Relaxed surfaces of Bi8CuAl7B16O48 (P1)

Miller indices refer to the conventional cell with roughly a = 11.5 Å, b = 10.2 Å, c = 10.2 Å, alpha = 116.2°, beta = 85.5°, gamma = 94.5°. A slab's termination, or an adsorbate's site, needn't be the most stable one. Unless it was free, the lattice is the bulk crystal's, which may come from another functional.

A (010) slab (14 Al, 32 B, 16 Bi, 2 Cu and 96 O atoms, net moment 4 μB), relaxed in r2SCAN with the first 88 atoms held:
160
Lattice="10.2085 0 0 -0.9456 11.4811 0 0 0 33.7237" pbc="T T F"
Bi 2.48 8.663 11.718
O 4.465 8.179 12.256
O 9.585 0.605 12.463
O 2.19 6.436 12.493
B 5.599 8.9 12.524
O 5.764 10.231 12.493
B 5.919 2.768 12.62
O 5.877 1.447 12.849
Bi 5.985 5.852 12.949
O 6.685 8.114 12.927
Al 8.327 8.784 13.072
O 7.984 5.425 13.441
B 9.33 0.043 13.68
O 5.716 3.629 13.704
B 9.123 6.15 13.695
O 9.258 7.487 13.733
O 1.956 9.267 13.67
Bi 9.468 3.088 13.931
O 0.014 5.349 14.011
O 8.439 10.223 14.04
Al 1.69 5.909 14.11
O 1.238 2.56 14.488
O 9.061 0.983 14.676
B 2.399 3.245 14.729
O 2.59 4.575 14.729
O 5.471 6.399 14.917
B 1.741 8.616 14.856
Bi 2.714 0.195 15.135
O 3.482 2.425 15.075
O 1.865 7.303 15.107
Al 5.142 3.031 15.279
O 3.747 11.156 15.644
B 5.858 0.368 15.876
O 6.027 1.695 15.918
O 8.89 3.606 15.892
O 1.436 9.469 15.92
B 5.229 5.731 16.091
O 5.974 10.987 16.175
Cu 8.679 0.146 16.304
O 5.254 4.409 16.315
Bi 5.232 8.784 16.345
O 7.247 8.302 16.745
O 2.19 0.773 17.095
B 8.68 2.954 17.068
B 8.351 9.006 17.131
O 4.998 6.589 17.171
O 8.716 1.643 17.379
Bi 8.755 5.998 17.381
O 9.491 8.231 17.363
O 8.455 10.325 17.365
Al 0.927 8.889 17.52
O 0.543 5.532 17.874
B 1.682 6.243 18.149
O 8.468 3.802 18.166
O 1.849 7.576 18.154
B 1.968 0.125 18.283
O 4.813 9.394 18.328
O 2.764 5.437 18.519
O 1.051 10.286 18.525
Bi 2.029 3.194 18.581
Al 4.408 6.057 18.756
O 4.032 2.686 18.998
B 5.162 3.397 19.299
O 8.251 6.594 19.343
O 1.75 0.991 19.359
O 5.288 4.731 19.417
B 4.514 8.771 19.514
O 6.275 2.598 19.58
Bi 5.553 0.346 19.651
Al 7.918 3.241 19.761
O 4.496 7.452 19.768
O 6.578 11.365 20.227
B 8.675 0.598 20.427
O 8.844 1.929 20.389
B 8.022 5.955 20.534
O 1.611 3.806 20.56
O 4.272 9.665 20.561
O 8.033 4.633 20.774
Bi 8.102 9.054 20.833
O 8.823 11.283 20.783
Al 1.204 0.445 20.954
O -0.121 8.57 21.371
O 4.999 0.995 21.578
O 7.812 6.827 21.608
B 1.013 9.291 21.639
O 1.177 10.622 21.608
B 1.332 3.159 21.735
O 1.291 1.838 21.964
O 1.691 8.378 7.208
Bi -0.387 8.18 7.353
O 3.929 8.19 7.947
O -0.215 6.287 7.997
B 2.68 8.78 8.046
O 7.068 0.821 8.059
Bi 3.109 5.356 8.353
O 6.571 7.26 8.538
Al 5.484 8.557 8.526
O 5.213 5.246 8.642
B 6.403 5.892 8.727
O 2.949 3.438 8.954
O 7.512 5.143 9.038
O 2.509 9.704 9.013
O 5.966 10.075 8.997
B 5.841 11.453 9.032
O -0.651 9.047 9.244
Bi 6.675 2.716 9.409
Al 9.146 5.722 9.423
O 8.677 2.327 9.993
B 9.832 3.035 10.146
O -0.211 4.366 10.072
O 6.393 0.556 10.259
O 2.769 6.242 10.25
O 0.737 2.234 10.441
B 9.14 8.39 10.394
Al 2.409 2.896 10.507
O 9.025 7.061 10.547
Bi 10.172 0.02 10.554
O 3.315 1.519 11.055
O 0.949 11.026 11.23
B 3.086 0.218 11.283
B 2.463 5.573 11.422
O 8.86 9.26 11.442
O 6.225 3.403 11.454
O 2.461 4.245 11.622
O 3.213 10.892 11.685
Al 5.799 0.065 11.834
Bi 1.429 6.285 21.933
O 2.107 8.481 21.991
Al 3.753 9.173 22.196
O 3.368 5.799 22.468
B 4.53 6.511 22.735
B 4.738 0.425 22.815
Bi 4.907 3.429 22.844
O 1.099 3.993 22.834
O 4.662 7.839 22.794
O 7.471 9.609 22.787
O 5.622 5.683 22.969
O 3.939 10.61 23.13
Al 7.28 6.272 23.227
O 6.834 2.914 23.358
B 7.992 3.564 23.741
Bi 8.284 0.137 23.806
O 4.41 1.372 23.778
O 8.18 4.903 23.791
O 0.832 6.686 24.03
O 9.01 2.702 24.112
B 7.28 8.969 24.089
O -0.866 11.374 24.106
O 7.398 7.658 24.241
Al 0.47 3.147 24.301
B 1.196 0.458 24.651
B 0.682 5.672 24.765
O 1.342 1.806 24.94
O 1.315 11.133 24.941
O 4.482 4.005 24.958
O 7.013 9.922 25.029
Cu 3.526 0.818 25.406
O 0.615 4.586 25.405
B 4.471 3.063 25.805
O 4.425 2.064 26.567

A (100) slab (14 Al, 32 B, 16 Bi, 2 Cu and 96 O atoms, net moment 4 μB), relaxed in r2SCAN with the first 92 atoms held:
160
Lattice="10.2113 0 0 4.5851 9.1209 0 0 0 37.5601" pbc="T T F"
O 3.379 3.671 12.108
O 2.978 1.388 12.202
O 10.727 8.29 12.178
O 10.268 6.009 12.275
O 7.103 7.861 12.863
O 9.796 3.373 12.963
O 7.059 4.731 13.105
O 10.044 0.287 13.156
O 7.467 1.02 13.907
O 4.546 5.631 13.86
O 5.235 1.613 14
O 12.53 6.259 13.995
B 7.079 8.024 14.197
B 9.816 3.55 14.295
Al 9.126 0.846 14.506
Bi 3.227 2.047 14.463
Al 6.194 5.362 14.456
Bi 10.529 6.701 14.506
B 6.366 1.315 14.718
B 3.46 5.943 14.685
O 2.752 0.048 14.911
O 10.054 4.705 14.994
O 6.837 6.915 15.01
O 9.629 2.433 15.116
O 6.291 4.306 15.815
O 13.855 8.909 15.86
O 6.504 1.217 16.048
O 3.619 5.85 16.016
O 3.936 1.991 16.716
O 11.274 6.648 16.735
O 1.695 2.579 16.834
O 9.048 7.295 16.833
B 6.326 4.502 17.143
B 13.755 9.101 17.187
Bi 7.018 7.669 17.267
Al 5.577 1.809 17.381
Bi 9.929 3.105 17.36
Al 12.924 6.434 17.363
B 2.844 2.313 17.53
B 10.167 6.967 17.534
O 6.606 5.661 17.817
O 9.382 1.139 17.885
O 6.117 3.396 17.978
O 13.476 7.996 17.998
O 5.699 0.757 18.743
O 2.807 5.35 18.701
O 3.017 2.273 18.86
O 10.378 6.821 18.858
O 7.785 7.739 19.402
O 10.665 3.048 19.594
O 8.438 3.675 19.715
O 5.56 8.27 19.685
B 2.866 5.51 20.032
B 5.686 0.952 20.067
Al 2.101 2.83 20.208
Bi 6.43 4.097 20.208
Cu 9.378 7.365 20.308
B 6.739 7.962 20.298
Bi 13.777 8.653 20.251
B 9.572 3.353 20.413
O 5.976 2.111 20.75
O 13.389 6.642 20.737
O 2.662 4.388 20.843
O 10.028 9.007 20.942
O 2.222 1.741 21.539
O 6.987 7.777 21.614
O 9.725 3.244 21.743
O 9.952 6.269 21.653
O 7.196 4.085 22.447
O 4.446 8.585 22.45
O 4.947 4.633 22.552
O 12.41 9.109 22.625
B 2.273 1.9 22.87
B 9.738 6.492 22.961
Al 6.117 8.34 23.009
Bi 5.844 0.515 23.149
Al 8.83 3.833 23.095
Bi 2.946 5.053 23.072
B 6.076 4.306 23.254
B 13.58 8.856 23.299
O 2.515 3.047 23.579
O 9.863 7.666 23.648
O 2.114 0.764 23.672
O 9.404 5.385 23.746
O 6.239 7.237 24.334
O 8.931 2.749 24.434
O 6.195 4.107 24.576
O 13.765 8.784 24.627
O 3.682 5.007 25.33
O 6.603 0.396 25.378
O 4.371 0.989 25.471
O 11.665 5.635 25.466
O 6.156 2.554 7.754
O 13.349 7.268 7.793
O 11.122 3.344 8.024
O 8.517 7.841 8.043
O 6.202 8.218 8.215
O 8.773 3.478 8.483
B 10.055 3.606 8.816
Bi 6.934 4.397 8.75
B 7.401 8.191 8.83
Bi 14.514 8.96 8.76
B 3.287 6.541 8.908
Cu 10.021 8.142 8.917
B 6.118 1.969 8.955
Al 2.016 3.792 9.292
O 2.956 5.241 9.257
O 6.109 0.653 9.393
O 3.969 7.23 9.93
O 6.274 2.863 10.038
O 2.827 2.494 10.089
O 10.546 3.992 10.146
O 10.653 6.975 10.141
O 7.71 8.401 10.13
O 0.698 0.235 10.97
O 8.027 4.782 10.961
O 5.79 5.402 11.135
O 8.663 0.75 11.169
B 3.073 2.544 11.415
B 10.531 7.143 11.489
Al 6.91 8.983 11.546
Al 9.638 4.474 11.608
Bi 6.66 1.196 11.745
Bi 3.789 5.744 11.721
B 9.836 0.451 11.821
B 6.926 4.995 11.784
B 6.126 7.482 25.672
Bi 2.314 1.51 25.811
B 8.885 2.974 25.774
Al 5.359 4.834 25.939
Bi 9.622 6.127 25.876
Al 8.274 0.291 25.989
B 12.818 5.39 26.143
B 5.516 0.782 26.172
O 6.229 8.69 26.327
O 8.999 4.174 26.437
O 5.924 6.398 26.511
O 8.733 1.873 26.605
O 5.438 3.849 27.42
O 5.671 0.954 27.499
O 11.233 2.636 27.509
O 2.777 5.525 27.474
O 12.891 8.408 27.456
O 8.405 7.321 27.557
O 3.177 2.095 28.254
Al 4.891 2.275 28.288
O 10.542 6.731 28.324
Al 12.264 6.851 28.31
B 1.909 2.524 28.599
B 6.062 4.12 28.724
B 9.269 7.149 28.662
Bi 9.554 2.664 28.819
Bi 6.692 7.254 28.806
B 13.494 8.656 28.771
O 6.807 5.189 29.005
O 9.659 0.596 29.07
O 5.813 3.064 29.537
O 13.215 7.595 29.568
O 11.54 2.714 29.791
O 8.647 7.275 29.843

A (01-1) slab (14 Al, 32 B, 16 Bi, 2 Cu and 96 O atoms, net moment 4 μB), relaxed in r2SCAN with the first 70 atoms held:
160
Lattice="11.52 0 0 -0.072 10.7163 0 0 0 31.2312" pbc="T T F"
O 7.485 3.033 12.04
O 7.418 8.49 12.067
B 6.165 3.179 12.229
Bi 3.123 2.83 12.311
B 6.099 8.644 12.276
Al 8.849 4.032 12.394
Bi 3.018 8.213 12.402
Al 8.796 9.473 12.405
B 0.042 3.264 12.501
B -0.028 8.623 12.512
O 10.253 3.082 12.715
O 10.179 8.509 12.768
O 5.519 4.022 13.098
O 5.482 9.508 13.141
O 0.989 2.491 13.183
O 0.856 7.781 13.196
O 8.282 10.517 13.749
O 3.769 1.454 13.775
O 8.3 5.044 13.751
O 3.663 6.736 13.769
O 10.526 0.433 14.222
O 10.488 5.782 14.184
B 9.216 0.66 14.447
B 9.175 5.898 14.432
Bi 6.107 5.451 14.53
Al 0.35 6.746 14.544
O 1.852 0.206 14.614
Bi 6.188 0.222 14.559
B 3.158 0.517 14.557
B 3.037 5.883 14.64
Cu 0.495 1.431 14.652
O 1.724 5.765 14.888
O 8.584 1.522 15.289
O 3.91 5.005 15.294
O 8.554 6.724 15.331
O 3.952 10.472 15.347
O 11.212 2.58 15.89
O 6.697 4.002 15.936
O 11.369 7.794 15.884
O 6.745 9.493 15.96
O 1.953 3.047 16.342
O 2.049 8.468 16.379
B 0.651 3.326 16.577
B 0.731 8.632 16.575
Al 3.377 3.992 16.657
Bi 9.197 8.214 16.683
Al 3.431 9.449 16.705
Bi 9.148 2.909 16.774
B 6.067 3.159 16.819
B 6.13 8.631 16.83
O 4.746 2.998 17.007
O 4.815 8.483 17.062
O 0.103 9.498 17.432
O 6.956 2.348 17.529
O 0.112 4.203 17.472
O 7.022 7.785 17.496
O 2.932 5.075 17.996
O 2.895 10.517 18.018
O 9.836 1.422 18.121
O 9.868 6.832 18.126
O 5.156 5.728 18.448
O 5.16 0.361 18.658
B 3.844 5.877 18.689
B 3.842 0.583 18.777
Al 6.539 6.695 18.808
Bi 0.795 0.199 18.867
Al 6.536 1.361 18.937
Bi 0.805 5.58 18.909
B 9.249 0.578 19.027
B 9.252 5.953 18.976
O 6.324 3.608 7.237
O 6.27 8.721 7.23
O 10.168 2.55 7.325
O 10.052 7.908 7.427
B 5.428 2.957 8.026
B 11.175 3.15 8.029
O 0.967 2.789 8.102
O 4.065 3.13 8.109
B 5.335 8.176 8.065
O 3.969 8.379 8.099
B 11.074 8.519 8.095
O 0.855 8.085 8.204
Bi 8.349 3.2 8.358
Bi 8.173 8.521 8.416
Al 2.501 3.194 8.828
O 10.675 4.203 8.838
O 10.646 9.654 8.816
O 6.08 2.049 8.878
Al 2.423 8.498 8.856
O 5.939 7.359 9.031
O 2.179 4.888 9.504
O 2.14 10.216 9.492
O 8.985 1.541 9.605
O 8.828 6.781 9.569
B 3.092 0.46 9.951
B 3.023 5.824 10.068
Bi 11.473 0.218 10.206
O 2.621 1.812 10.188
Bi 11.384 5.572 10.186
O 4.339 0.114 10.284
Al 5.728 1.161 10.305
O 2.556 7.178 10.29
B 8.457 0.634 10.459
O 4.235 5.461 10.511
B 8.346 5.943 10.507
Al 5.629 6.518 10.483
O 7.173 0.316 10.715
O 7.082 5.685 10.904
O 9.343 5.139 11.11
O 9.343 10.553 11.118
O 5.277 2.325 11.575
O 0.622 4.141 11.613
O 0.583 9.428 11.593
O 5.195 7.755 11.69
O 7.932 5.71 19.064
O 7.949 0.459 19.344
O 3.198 1.453 19.596
O 3.269 6.737 19.606
O 10.101 10.392 19.573
O 10.132 5.178 19.736
O 5.948 2.564 20.11
O 6.076 7.671 20.202
O 1.348 4.089 20.35
O 8.308 8.304 20.4
O 8.149 3.185 20.582
B 6.84 3.479 20.67
B 7.038 8.543 20.778
Al 9.725 9.189 20.838
O 11.168 8.206 20.914
O 1.236 10.009 20.939
Bi 3.777 2.956 21.003
Al 9.588 4.039 21.006
Bi 3.969 8.252 20.981
B 0.712 3.086 21.071
O 10.907 2.946 21.201
B 0.861 8.658 21.246
O 6.237 4.534 21.308
O 1.578 2.144 21.643
O 6.51 9.375 21.697
O 1.826 7.862 21.817
O 9.31 10.123 22.207
Al 1.37 0.533 22.425
O 4.62 1.713 22.411
O 9.091 4.991 22.407
O 4.658 6.902 22.421
Bi 7.175 0.506 22.741
Bi 6.8 6.021 22.674
Cu 1.379 6.29 22.829
B 9.827 5.994 23.011
O 2.932 0.142 23.098
B 4.24 0.57 23.129
O 11.165 5.989 23.106
B 9.979 0.205 23.191
O 11.35 0.358 23.193
O 2.922 5.434 23.226
B 4.195 5.811 23.228
O 9.156 7.036 23.558
O 5.217 10.643 23.735
O 5.247 5.188 23.85
O 9.021 0.76 23.999

A (01-1) slab (14 Al, 32 B, 16 Bi, 2 Cu and 96 O atoms, net moment 4 μB), relaxed in r2SCAN with the first 70 atoms held:
160
Lattice="11.52 0 0 -0.072 10.7163 0 0 0 31.2312" pbc="T T F"
O 7.485 3.033 12.04
O 7.418 8.49 12.067
B 6.165 3.179 12.229
Bi 3.123 2.83 12.311
B 6.099 8.644 12.276
Al 8.849 4.032 12.394
Bi 3.018 8.213 12.402
Al 8.796 9.473 12.405
B 0.042 3.264 12.501
B -0.028 8.623 12.512
O 10.253 3.082 12.715
O 10.179 8.509 12.768
O 5.519 4.022 13.098
O 5.482 9.508 13.141
O 0.989 2.491 13.183
O 0.856 7.781 13.196
O 8.282 10.517 13.749
O 3.769 1.454 13.775
O 8.3 5.044 13.751
O 3.663 6.736 13.769
O 10.526 0.433 14.222
O 10.488 5.782 14.184
B 9.216 0.66 14.447
B 9.175 5.898 14.432
Bi 6.107 5.451 14.53
Al 0.35 6.746 14.544
O 1.852 0.206 14.614
Bi 6.188 0.222 14.559
B 3.158 0.517 14.557
B 3.037 5.883 14.64
Cu 0.495 1.431 14.652
O 1.724 5.765 14.888
O 8.584 1.522 15.289
O 3.91 5.005 15.294
O 8.554 6.724 15.331
O 3.952 10.472 15.347
O 11.212 2.58 15.89
O 6.697 4.002 15.936
O 11.369 7.794 15.884
O 6.745 9.493 15.96
O 1.953 3.047 16.342
O 2.049 8.468 16.379
B 0.651 3.326 16.577
B 0.731 8.632 16.575
Al 3.377 3.992 16.657
Bi 9.197 8.214 16.683
Al 3.431 9.449 16.705
Bi 9.148 2.909 16.774
B 6.067 3.159 16.819
B 6.13 8.631 16.83
O 4.746 2.998 17.007
O 4.815 8.483 17.062
O 0.103 9.498 17.432
O 6.956 2.348 17.529
O 0.112 4.203 17.472
O 7.022 7.785 17.496
O 2.932 5.075 17.996
O 2.895 10.517 18.018
O 9.836 1.422 18.121
O 9.868 6.832 18.126
O 5.156 5.728 18.448
O 5.16 0.361 18.658
B 3.844 5.877 18.689
B 3.842 0.583 18.777
Al 6.539 6.695 18.808
Bi 0.795 0.199 18.867
Al 6.536 1.361 18.937
Bi 0.805 5.58 18.909
B 9.249 0.578 19.027
B 9.252 5.953 18.976
O 6.27 8.736 7.235
O 10.187 2.531 7.322
O 6.303 3.733 7.284
O 10.049 7.928 7.432
B 5.436 3.022 8.045
B 11.19 3.14 8.024
O 0.982 2.795 8.095
O 4.071 3.151 8.14
B 5.333 8.187 8.066
O 3.966 8.385 8.096
B 11.072 8.54 8.098
O 0.853 8.102 8.203
Bi 8.394 3.213 8.368
Bi 8.165 8.524 8.427
O 6.122 2.087 8.847
Al 2.503 3.206 8.843
O 10.675 4.188 8.836
O 10.65 9.677 8.817
Al 2.422 8.508 8.855
O 5.938 7.37 9.031
O 2.168 4.899 9.505
O 8.817 6.762 9.548
O 2.145 10.221 9.5
O 9.019 1.591 9.652
B 3.102 0.474 9.931
B 3.016 5.834 10.065
O 4.362 0.144 10.218
Bi 11.485 0.224 10.222
O 2.618 1.818 10.186
Bi 11.379 5.57 10.188
Al 5.747 1.192 10.272
O 2.551 7.187 10.286
B 8.473 0.657 10.468
O 4.228 5.468 10.502
B 8.337 5.934 10.495
Al 5.624 6.52 10.479
O 7.184 0.333 10.682
O 7.075 5.682 10.898
O 9.334 5.129 11.098
O 9.345 10.557 11.121
O 5.281 2.334 11.558
O 0.617 4.144 11.607
O 0.585 9.422 11.59
O 5.195 7.755 11.688
O 7.932 5.71 19.063
O 7.949 0.459 19.343
O 3.198 1.454 19.595
O 3.269 6.736 19.607
O 10.101 10.391 19.573
O 10.132 5.178 19.737
O 5.949 2.565 20.109
O 6.075 7.672 20.201
O 1.348 4.09 20.35
O 8.307 8.305 20.401
O 8.149 3.186 20.582
B 6.84 3.48 20.668
B 7.037 8.544 20.778
Al 9.724 9.19 20.839
O 11.167 8.206 20.916
O 1.235 10.008 20.941
Bi 3.776 2.957 21.002
Al 9.589 4.039 21.007
Bi 3.968 8.252 20.982
B 0.712 3.086 21.072
O 10.908 2.947 21.202
B 0.86 8.658 21.248
O 6.237 4.537 21.305
O 1.579 2.144 21.643
O 6.509 9.376 21.696
O 1.826 7.861 21.817
O 9.309 10.123 22.207
Al 1.37 0.533 22.426
O 4.619 1.712 22.409
O 9.09 4.991 22.408
O 4.658 6.903 22.422
Bi 7.173 0.508 22.739
Bi 6.801 6.022 22.672
Cu 1.38 6.287 22.826
B 9.829 5.992 23.013
O 2.931 0.142 23.099
B 4.239 0.569 23.129
O 11.167 5.983 23.108
B 9.977 0.206 23.191
O 11.349 0.36 23.193
O 2.923 5.43 23.22
B 4.196 5.809 23.226
O 9.16 7.035 23.56
O 5.217 10.644 23.735
O 5.248 5.186 23.847
O 9.02 0.763 23.998

A (1-10) slab (14 Al, 32 B, 16 Bi, 2 Cu and 96 O atoms, net moment 4 μB), relaxed in r2SCAN with the first 74 atoms held:
160
Lattice="10.2085 0 0 3.6407 14.3554 0 0 0 30.578" pbc="T T F"
Bi 5.669 11.846 11.797
O 1.956 5.3 11.859
O 9.916 10.751 12.19
B 1.741 4.044 12.361
O 12.485 9.721 12.391
B 8.803 11.547 12.48
Bi 8.755 0.419 12.65
O 8.64 8.244 12.716
Al 11.558 11.133 12.738
O 4.184 14.101 12.734
O 8.439 5.804 12.751
O 4.998 1.009 12.863
O 6.405 13.618 13.173
B 8.385 7.038 13.299
B 1.682 0.12 13.399
O 8.929 12.502 13.418
O 4.931 8.65 13.549
O 7.247 2.602 13.622
Bi 5.232 3.229 13.618
O 1.436 4.028 13.725
O 5.252 11.062 13.714
Al 8.049 13.947 13.749
O 9.491 2.155 14.054
O 1.849 1.147 14.249
B 4.973 9.816 14.21
B 8.351 2.901 14.367
O 11.674 11.565 14.405
Bi 1.769 6.231 14.52
O 11.892 13.989 14.544
Al 0.927 2.564 14.593
O 3.747 5.506 14.583
O 8.115 7.131 14.665
O 5.974 5.039 14.885
B 11.662 12.739 15.058
B 4.913 5.895 15.203
O 4.496 0.026 15.418
O 8.455 3.772 15.385
Cu 7.734 5.451 15.392
Bi 8.522 9.231 15.426
O 4.813 2.441 15.537
O 10.501 8.47 15.522
O 4.771 9.793 15.595
O 2.536 7.992 15.889
B 4.514 1.206 16.058
O 5.081 6.893 16.078
B 11.662 8.845 16.143
O 1.051 3.005 16.256
O 11.453 5.434 16.401
Al 4.196 8.331 16.432
Bi 5.039 11.99 16.423
O 11.453 12.731 16.441
O 7.038 11.347 16.532
B 11.231 4.179 16.907
O 9.276 10.927 16.925
O 11.853 9.873 16.987
O 7.77 5.925 17.173
B 8.177 11.747 17.189
Bi 8.102 0.587 17.257
O 7.944 8.386 17.271
O 4.272 1.232 17.435
Al 10.953 11.296 17.356
O 13.728 14.228 17.365
B 7.734 7.136 17.765
O 5.74 13.752 17.842
B 1.013 0.259 18.03
Bi 4.607 3.48 18.105
O 4.308 8.738 18.108
O 8.312 12.755 18.067
O 6.578 2.758 18.257
O 11.012 4.165 18.289
O 4.525 11.163 18.291
Al 7.382 14.177 18.379
O 8.823 2.341 18.634
O 1.177 1.307 18.852
O 8.089 10.97 7.336
Bi 6.133 11.611 7.455
B 9.109 11.154 8.219
O 4.821 14.086 8.158
Bi 9.424 0.568 8.345
O 5.945 0.913 8.333
O 5.36 9.599 8.303
O 7.117 13.629 8.316
O 9.819 10.001 8.585
B 2.414 0.097 8.672
O 9.531 12.338 8.74
Al 8.766 13.908 9.028
Bi 5.94 2.866 9.054
O 2.281 3.946 9.074
O 8.091 2.492 9.192
Cu 11.366 10.531 9.394
O 2.648 1.14 9.486
O 10.311 2.157 9.529
B 5.543 10.093 9.529
O 6.114 11.392 9.527
O 12.736 11.684 9.619
B 9.199 2.993 9.827
Bi 2.51 5.833 9.856
Al 1.821 2.577 9.98
O 4.525 5.274 10.126
O 9.166 6.811 10.182
O 12.716 14.021 10.161
O 11.338 8.864 10.45
O 6.807 4.996 10.466
B 12.525 12.69 10.485
O 9.359 4.025 10.638
B 5.681 5.769 10.675
Bi 9.077 8.803 10.695
O 5.292 9.641 10.818
O 8.704 14.218 10.77
O 5.524 2.259 11.014
Al 8.42 5.459 11.014
O 3.152 7.876 11.283
O 5.79 6.904 11.415
B 12.387 8.825 11.396
B 5.182 1.004 11.468
O 1.847 2.87 11.702
Al 4.8 8.251 11.833
O 7.653 11.155 11.849
O 12.154 12.531 11.812
B 4.233 9.926 18.793
B 7.723 3.158 18.88
Bi 11.401 6.468 18.909
Al 10.453 2.697 19.116
O 11.007 11.757 19.112
O 11.28 14.22 19.103
O 3.096 5.696 19.158
O 7.528 7.12 19.159
O 5.334 5.261 19.5
O 7.919 4.221 19.694
Bi 7.924 9.501 19.714
B 11.218 13.064 19.743
B 4.243 6.069 19.833
O 9.923 8.666 19.903
O 3.693 0.263 20.043
O 3.915 2.696 19.959
Al 6.98 5.624 19.952
O 3.902 9.893 20.108
O 12.076 7.918 20.526
O 6.777 11.739 20.497
B 3.506 1.565 20.593
O 4.413 7.048 20.733
B 11.051 8.841 20.677
O 10.474 3.19 20.838
O 10.507 5.698 20.848
B 10.445 4.446 20.934
Al 10.637 11.323 20.934
Al 3.512 8.507 21.032
O 8.918 11.061 21.116
O 11.216 12.93 21.092
B 7.829 11.901 21.351
O 11.332 9.874 21.493
Bi 5.935 13.571 21.589
O 7.125 6.168 21.668
O 7.261 8.681 21.699
O 2.848 1.469 21.773
B 7.149 7.428 21.755
O 7.757 12.834 22.336
O 3.927 9.194 22.628
B 4.354 10.409 22.691
O 4.777 11.569 22.825

A (1-10) slab (14 Al, 32 B, 16 Bi, 2 Cu and 96 O atoms, net moment 2.5 μB), relaxed in r2SCAN with the first 74 atoms held:
160
Lattice="10.2085 0 0 3.6407 14.3554 0 0 0 30.578" pbc="T T F"
Bi 5.669 11.846 11.797
O 1.956 5.3 11.859
O 9.916 10.751 12.19
B 1.741 4.044 12.361
O 12.485 9.721 12.391
B 8.803 11.547 12.48
Bi 8.755 0.419 12.65
O 8.64 8.244 12.716
Al 11.558 11.133 12.738
O 4.184 14.101 12.734
O 8.439 5.804 12.751
O 4.998 1.009 12.863
O 6.405 13.618 13.173
B 8.385 7.038 13.299
B 1.682 0.12 13.399
O 8.929 12.502 13.418
O 4.931 8.65 13.549
O 7.247 2.602 13.622
Bi 5.232 3.229 13.618
O 1.436 4.028 13.725
O 5.252 11.062 13.714
Al 8.049 13.947 13.749
O 9.491 2.155 14.054
O 1.849 1.147 14.249
B 4.973 9.816 14.21
B 8.351 2.901 14.367
O 11.674 11.565 14.405
Bi 1.769 6.231 14.52
O 11.892 13.989 14.544
Al 0.927 2.564 14.593
O 3.747 5.506 14.583
O 8.115 7.131 14.665
O 5.974 5.039 14.885
B 11.662 12.739 15.058
B 4.913 5.895 15.203
O 4.496 0.026 15.418
O 8.455 3.772 15.385
Cu 7.734 5.451 15.392
Bi 8.522 9.231 15.426
O 4.813 2.441 15.537
O 10.501 8.47 15.522
O 4.771 9.793 15.595
O 2.536 7.992 15.889
B 4.514 1.206 16.058
O 5.081 6.893 16.078
B 11.662 8.845 16.143
O 1.051 3.005 16.256
O 11.453 5.434 16.401
Al 4.196 8.331 16.432
Bi 5.039 11.99 16.423
O 11.453 12.731 16.441
O 7.038 11.347 16.532
B 11.231 4.179 16.907
O 9.276 10.927 16.925
O 11.853 9.873 16.987
O 7.77 5.925 17.173
B 8.177 11.747 17.189
Bi 8.102 0.587 17.257
O 7.944 8.386 17.271
O 4.272 1.232 17.435
Al 10.953 11.296 17.356
O 13.728 14.228 17.365
B 7.734 7.136 17.765
O 5.74 13.752 17.842
B 1.013 0.259 18.03
Bi 4.607 3.48 18.105
O 4.308 8.738 18.108
O 8.312 12.755 18.067
O 6.578 2.758 18.257
O 11.012 4.165 18.289
O 4.525 11.163 18.291
Al 7.382 14.177 18.379
O 8.823 2.341 18.634
O 1.177 1.307 18.852
O 8.118 11.113 7.157
Bi 6.123 11.637 7.461
B 9.111 11.106 8.063
O 4.949 14.057 8.217
O 5.434 9.609 8.28
Bi 9.533 0.545 8.366
O 6.104 0.823 8.358
O 9.741 9.934 8.407
O 7.245 13.608 8.371
B 2.546 0.083 8.723
O 9.667 12.212 8.709
Bi 6.033 2.8 9.057
O 2.299 3.935 9.063
Al 8.9 13.841 9.062
O 8.18 2.462 9.174
Cu 11.089 10.694 9.352
O 2.768 1.146 9.513
B 5.633 10.084 9.517
O 6.218 11.378 9.52
O 10.389 2.127 9.559
O 12.559 11.702 9.61
B 9.269 2.961 9.848
Bi 2.54 5.817 9.856
Al 1.897 2.567 9.994
O 4.548 5.225 10.142
O 9.227 6.784 10.217
O 12.84 14 10.187
O 11.394 9.063 10.319
O 6.844 4.994 10.455
B 12.499 12.701 10.505
O 9.39 3.979 10.678
B 5.702 5.745 10.676
Bi 9.021 8.761 10.699
O 5.365 9.627 10.798
O 8.85 14.159 10.798
O 5.627 2.208 11.014
Al 8.465 5.437 11.021
O 3.169 7.966 11.171
B 12.424 8.937 11.298
O 5.778 6.888 11.412
B 5.265 0.965 11.484
O 1.891 2.869 11.71
Al 4.807 8.256 11.818
O 12.129 12.55 11.823
O 7.647 11.168 11.857
B 4.231 9.925 18.794
B 7.723 3.158 18.881
Bi 11.398 6.47 18.924
Al 10.454 2.697 19.116
O 11.011 11.756 19.112
O 11.272 14.22 19.099
O 3.096 5.699 19.157
O 7.529 7.117 19.158
O 5.334 5.26 19.497
O 7.919 4.221 19.695
Bi 7.927 9.524 19.735
B 11.221 13.064 19.741
B 4.245 6.07 19.831
O 9.929 8.67 19.919
O 3.696 0.266 20.04
O 3.921 2.699 19.96
Al 6.98 5.625 19.951
O 3.895 9.891 20.106
O 12.08 7.911 20.538
O 6.799 11.721 20.506
B 3.517 1.569 20.602
O 4.419 7.051 20.729
B 11.059 8.841 20.688
O 10.477 3.183 20.84
B 10.451 4.439 20.942
O 10.514 5.692 20.859
Al 10.656 11.323 20.941
Al 3.515 8.507 21.04
O 8.939 11.06 21.134
O 11.23 12.932 21.09
B 7.846 11.903 21.359
O 11.354 9.875 21.499
Bi 5.962 13.607 21.604
O 7.126 6.17 21.667
O 7.263 8.683 21.706
O 2.874 1.467 21.788
B 7.151 7.43 21.755
O 7.783 12.85 22.33
O 3.94 9.184 22.634
B 4.369 10.399 22.715
O 4.793 11.555 22.857
